Relaxed point defects in ScNi2Si2 (I4/mmm)

Each is one defect in a periodic cell, named by the atoms that it adds and removes. Nearby atoms may have rearranged, and its site needn't be the most stable one. Unless it was free, the lattice is the bulk crystal's, which may come from another functional.

One interstitial H atom (HNi4Sc2Si4), relaxed in r2SCAN with the lattice free:
11
Lattice="3.8183 3.8158 0 -1.9098 1.9086 -4.7691 -7.6392 7.6344 -9.5383" pbc="T T T"
Si -5.765 9.552 -10.699
Sc -3.886 7.705 -9.496
Si -5.773 5.802 -8.355
Ni -3.861 5.793 -7.179
Ni -1.952 7.701 -7.145
Si -3.866 3.943 -5.93
H -0.042 5.793 -5.571
Sc -1.926 1.974 -4.727
Si -0.039 3.876 -3.586
Ni -0.041 1.976 -2.355
Ni 1.868 3.884 -2.363
